Relaxed crystal structures

Ca2Pt6Ge (C2/m), relaxed in r2SCAN:
{"group": "C2/m", "cell": {"a": 9.602, "b": 5.565, "c": 6.254, "beta": 103.93}, "sites": [["Ca", "4i", 0.3561, 0, 0.1396], ["Pt", "4i", 0.1159, 0, 0.6876], ["Pt", "8j", 0.1374, 0.257, 0.3105], ["Ge", "2a", 0, 0, 0]]}
